Relaxed structures: F-43m BP(110) on Pnma SrHfO3(001)

3 cells of BP(110) on 1 of SrHfO3(001), with [1-1-2] along [100]; the film is strained by +4.2% and +3.9% in the plane and −1.1% along its normal. The learned potential PET-MAD placed the film on the substrate, for up to three pairs of terminations. DFT then relaxed up to 6 Å on each side of the interface, with the rest of the substrate held and the rest of the film rigid, and the same atoms of each slab alone.

The interface (42 B, 14 Hf, 42 O, 42 P and 14 Sr atoms), relaxed in r2SCAN+rVV10:
154
Lattice="5.779 0 0 0 8.1463 0 0 0 56" pbc="T T F"
O 3.834 0.053 7.264
O 1.865 3.99 7.375
O 0.08 6.12 7.963
Sr 2.809 6.144 8.192
Sr 2.91 2.06 8.293
Hf 5.471 8.093 8.297
Hf 0.217 4.112 8.379
O 5.69 2.034 8.456
O 4.085 4.314 9.482
O 1.469 7.964 9.685
O 4.405 7.778 9.879
O 1.128 4.251 10.105
O 2.846 2.035 10.826
Hf 2.866 0.001 11.198
Sr 0.105 2.029 11.193
Hf 2.93 4.072 11.186
Sr 5.72 6.144 11.208
O 2.874 6.103 11.589
O 4.516 0.291 12.467
O 4.516 3.782 12.467
O 1.627 0.291 12.831
O 1.627 3.782 12.831
O 0.079 6.11 13.697
Hf 0 0 14.089
Sr 3.031 2.037 14.059
Hf 0 4.073 14.089
Sr 2.748 6.11 14.119
O 5.7 2.037 14.482
O 4.152 4.364 15.348
O 4.152 7.855 15.348
O 1.263 4.364 15.711
O 1.263 7.855 15.711
O 2.81 2.037 16.577
Sr 5.638 6.11 16.94
Hf 2.889 0 16.97
Sr 0.141 2.037 17
Hf 2.889 4.073 16.97
O 2.969 6.11 17.363
O 4.516 0.291 18.229
O 4.516 3.782 18.229
O 1.627 0.291 18.592
O 1.627 3.782 18.592
O 0.079 6.11 19.458
Sr 3.031 2.037 19.821
Hf 0 0 19.851
Hf 0 4.073 19.851
Sr 2.748 6.11 19.881
O 5.7 2.037 20.243
O 4.152 4.364 21.109
O 4.152 7.855 21.109
O 1.284 7.856 21.426
O 1.242 4.317 21.497
O 2.938 2.04 22.377
Hf 2.878 4.084 22.716
Sr 5.654 6.135 22.72
Hf 2.878 8.132 22.725
Sr 0.07 2.011 22.798
O 2.909 6.105 23.053
O 4.545 3.901 23.978
O 4.371 0.128 24.193
O 1.468 0.365 24.157
O 1.691 3.817 24.424
O 0.208 6.123 25.168
Sr 3.063 2 25.441
Hf 5.76 4.084 25.582
Sr 2.802 6.092 25.571
Hf 0.138 8.142 25.681
O 5.64 2.041 25.819
O 4.134 4.554 26.792
O 1.799 7.936 26.829
B 4.575 5.188 28.029
P 4.47 7.338 27.981
P 0.748 4.611 28.147
B 2.518 8.104 28.091
P 2.589 1.948 28.255
B 0.874 2.72 28.525
B 5.473 7.996 29.628
P 5.433 1.868 29.683
P 3.6 4.638 29.686
B 1.72 5.344 29.712
P 1.617 7.345 29.673
B 3.601 2.643 29.762
P 4.529 7.351 31.248
P 2.616 1.923 31.301
B 0.717 2.617 31.267
P 0.701 4.648 31.268
B 4.566 5.335 31.255
B 2.615 8.041 31.259
P 5.503 1.927 32.85
P 3.585 4.645 32.844
P 1.646 7.36 32.846
B 5.51 8.046 32.844
B 3.592 2.614 32.872
B 1.668 5.331 32.861
P 2.614 1.929 34.443
B 0.701 2.616 34.444
P 0.688 4.645 34.443
B 4.554 5.332 34.444
P 4.541 7.36 34.443
B 2.627 8.047 34.444
P 5.504 1.929 36.027
B 3.591 2.616 36.028
P 3.578 4.645 36.027
B 1.664 5.332 36.028
P 1.651 7.36 36.027
B 5.517 8.047 36.028
P 2.614 1.929 37.611
B 0.701 2.616 37.611
P 0.688 4.645 37.611
B 4.554 5.332 37.611
P 4.541 7.36 37.611
B 2.627 8.047 37.611
P 5.504 1.929 39.194
B 3.591 2.616 39.195
P 3.578 4.645 39.194
B 1.664 5.332 39.195
P 1.651 7.36 39.194
B 5.517 8.047 39.195
P 2.614 1.929 40.778
B 0.701 2.616 40.779
P 0.688 4.645 40.778
B 4.554 5.332 40.779
P 4.541 7.36 40.778
B 2.627 8.047 40.779
P 5.504 1.929 42.362
B 3.591 2.616 42.362
P 3.578 4.645 42.362
B 1.664 5.332 42.362
P 1.651 7.36 42.362
B 5.517 8.047 42.362
P 2.614 1.929 43.945
B 0.701 2.616 43.946
P 0.688 4.645 43.945
B 4.554 5.332 43.946
P 4.541 7.36 43.945
B 2.627 8.047 43.946
P 5.505 1.932 45.53
B 3.593 2.621 45.531
P 3.578 4.648 45.53
B 1.667 5.337 45.531
P 1.652 7.363 45.53
B 5.519 8.052 45.531
P 2.558 1.899 47.125
B 0.689 2.616 47.126
P 0.632 4.615 47.125
B 4.542 5.331 47.126
P 4.485 7.33 47.125
B 2.615 8.046 47.126
B 5.683 0.026 48.324
B 3.757 2.741 48.324
B 1.831 5.457 48.324
P 5.482 1.924 48.757
P 3.556 4.639 48.757
P 1.629 7.355 48.757

The strained slab of F-43m BP(110) alone (42 B and 42 P atoms), relaxed in r2SCAN+rVV10:
84
Lattice="5.779 0 0 0 8.1463 0 0 0 34.56" pbc="T T F"
P 2.615 1.944 6.932
P 0.69 4.66 6.931
P 4.542 7.375 6.931
B 2.823 0.052 7.363
B 0.895 2.767 7.362
B 4.75 5.483 7.364
P 5.469 1.916 8.547
P 3.544 4.632 8.547
P 1.617 7.347 8.546
B 3.601 2.634 8.554
B 1.676 5.349 8.554
B 5.528 8.065 8.553
P 2.63 1.951 10.14
B 0.721 2.642 10.143
P 0.705 4.667 10.139
B 4.575 5.357 10.142
P 4.557 7.382 10.139
B 2.648 8.072 10.142
P 5.518 1.949 11.728
B 3.601 2.634 11.73
P 3.593 4.665 11.727
B 1.676 5.349 11.731
P 1.666 7.38 11.727
B 5.528 8.065 11.73
P 2.63 1.952 13.319
B 0.717 2.639 13.319
P 0.704 4.667 13.319
B 4.569 5.354 13.319
P 4.556 7.383 13.319
B 2.643 8.07 13.319
P 5.52 1.952 14.903
B 3.606 2.639 14.903
P 3.593 4.667 14.903
B 1.68 5.354 14.903
P 1.667 7.383 14.903
B 5.533 8.07 14.903
P 2.63 1.952 16.486
B 0.717 2.639 16.487
P 0.704 4.667 16.486
B 4.569 5.354 16.487
P 4.556 7.383 16.486
B 2.643 8.07 16.487
P 5.52 1.952 18.07
B 3.606 2.639 18.07
P 3.593 4.667 18.07
B 1.68 5.354 18.07
P 1.667 7.383 18.07
B 5.533 8.07 18.07
P 2.63 1.952 19.654
B 0.717 2.639 19.654
P 0.704 4.667 19.654
B 4.569 5.354 19.654
P 4.556 7.383 19.654
B 2.643 8.07 19.654
P 5.52 1.952 21.238
B 3.606 2.639 21.238
P 3.593 4.667 21.238
B 1.68 5.354 21.238
P 1.667 7.383 21.238
B 5.533 8.07 21.238
P 2.63 1.952 22.821
B 0.717 2.639 22.822
P 0.704 4.667 22.821
B 4.569 5.354 22.822
P 4.556 7.383 22.821
B 2.643 8.07 22.822
P 5.52 1.955 24.405
B 3.609 2.644 24.407
P 3.594 4.67 24.405
B 1.683 5.359 24.407
P 1.668 7.386 24.405
B 5.535 8.075 24.407
P 2.574 1.922 26
B 0.705 2.638 26.002
P 0.648 4.637 26
B 4.557 5.354 26.002
P 4.501 7.353 26
B 2.631 8.069 26.002
B 5.699 0.049 27.2
B 3.773 2.764 27.2
B 1.846 5.48 27.2
P 5.498 1.946 27.633
P 3.571 4.662 27.633
P 1.645 7.377 27.633

The interface (42 B, 14 Hf, 42 O, 42 P and 14 Sr atoms), relaxed in r2SCAN+rVV10:
154
Lattice="5.779 0 0 0 8.1463 0 0 0 56" pbc="T T F"
O 1.903 0.051 7.309
O 1.902 4.026 7.309
O 5.577 6.112 7.839
Sr 3.018 6.114 8.015
Sr 3.037 2.041 8.171
O 5.605 2.039 8.258
Hf 0.235 4.12 8.27
Hf 0.235 8.103 8.269
O 4.115 4.258 9.426
O 4.116 7.964 9.427
O 1.126 4.311 9.998
O 1.126 7.907 9.996
O 2.74 2.038 10.699
Hf 2.921 0.008 11.072
Sr 0.147 2.038 11.13
Hf 2.921 4.067 11.072
Sr 5.608 6.111 11.117
O 2.985 6.111 11.461
O 4.516 0.291 12.36
O 4.516 3.782 12.36
O 1.627 0.291 12.724
O 1.627 3.782 12.724
O 0.079 6.11 13.59
Hf 0 0 13.982
Sr 3.031 2.037 13.953
Hf 0 4.073 13.982
Sr 2.748 6.11 14.012
O 5.7 2.037 14.375
O 4.152 4.364 15.241
O 4.152 7.855 15.241
O 1.263 4.364 15.605
O 1.263 7.855 15.605
O 2.81 2.037 16.47
Sr 5.638 6.11 16.833
Hf 2.889 0 16.863
Sr 0.141 2.037 16.893
Hf 2.889 4.073 16.863
O 2.969 6.11 17.256
O 4.516 0.291 18.122
O 4.516 3.782 18.122
O 1.627 0.291 18.485
O 1.627 3.782 18.485
O 0.079 6.11 19.351
Hf 0 0 19.744
Sr 3.031 2.037 19.714
Hf 0 4.073 19.744
Sr 2.748 6.11 19.774
O 5.7 2.037 20.137
O 4.152 4.364 21.002
O 4.152 7.855 21.002
O 1.269 7.846 21.34
O 1.26 4.369 21.376
O 2.804 2.044 22.276
Hf 2.876 4.091 22.607
Sr 5.654 6.144 22.598
Hf 2.861 8.119 22.622
Sr 0.117 2.012 22.692
O 3.037 6.105 22.97
O 4.466 0.303 23.886
O 4.471 3.805 24.014
O 1.539 0.196 24.183
O 1.664 3.905 24.257
O 0.19 6.144 25.019
Sr 2.859 1.961 25.348
Hf 0.014 4.046 25.489
Sr 2.839 5.992 25.524
Hf 5.673 8.126 25.492
O 0.218 2.012 25.695
O 3.666 7.986 26.47
O 4.696 4.866 26.93
B 3.865 0.021 27.931
P 1.64 4.584 28.004
P 3.697 2.028 28.137
B 5.475 5.31 28.069
P 5.724 7.368 28.074
B 1.945 2.738 28.463
P 2.772 7.383 29.508
P 0.751 1.893 29.641
B 2.73 5.371 29.604
B 0.879 8.037 29.639
B 4.683 2.687 29.692
P 4.617 4.678 29.689
P 3.706 1.946 31.225
B 1.804 2.65 31.21
P 1.757 4.677 31.189
B 5.628 5.369 31.231
P 5.647 7.384 31.212
B 3.732 8.06 31.151
P 0.81 1.958 32.795
B 4.674 2.64 32.808
P 4.659 4.673 32.804
B 2.744 5.363 32.787
P 2.748 7.391 32.768
B 0.83 8.076 32.795
P 3.704 1.955 34.384
B 1.791 2.642 34.384
P 1.778 4.671 34.384
B 5.644 5.358 34.384
P 5.631 7.386 34.384
B 3.717 8.073 34.384
P 0.815 1.955 35.968
B 4.681 2.642 35.968
P 4.668 4.671 35.968
B 2.754 5.358 35.968
P 2.741 7.386 35.968
B 0.828 8.073 35.968
P 3.704 1.955 37.551
B 1.791 2.642 37.552
P 1.778 4.671 37.551
B 5.644 5.358 37.552
P 5.631 7.386 37.551
B 3.717 8.073 37.552
P 0.815 1.955 39.135
B 4.681 2.642 39.136
P 4.668 4.671 39.135
B 2.754 5.358 39.136
P 2.741 7.386 39.135
B 0.828 8.073 39.136
P 3.704 1.955 40.719
B 1.791 2.642 40.719
P 1.778 4.671 40.719
B 5.644 5.358 40.719
P 5.631 7.386 40.719
B 3.717 8.073 40.719
P 0.815 1.955 42.302
B 4.681 2.642 42.303
P 4.668 4.671 42.302
B 2.754 5.358 42.303
P 2.741 7.386 42.302
B 0.828 8.073 42.303
P 3.704 1.955 43.886
B 1.791 2.642 43.886
P 1.778 4.671 43.886
B 5.644 5.358 43.886
P 5.631 7.386 43.886
B 3.717 8.073 43.886
P 0.816 1.958 45.47
B 4.683 2.647 45.472
P 4.668 4.674 45.47
B 2.757 5.363 45.472
P 2.742 7.389 45.47
B 0.83 8.078 45.472
P 3.648 1.925 47.065
B 1.779 2.642 47.067
P 1.722 4.641 47.065
B 5.631 5.357 47.067
P 5.575 7.356 47.065
B 3.705 8.073 47.067
B 0.994 0.052 48.265
B 4.847 2.768 48.265
B 2.921 5.483 48.265
P 0.793 1.95 48.698
P 4.646 4.665 48.698
P 2.719 7.381 48.698
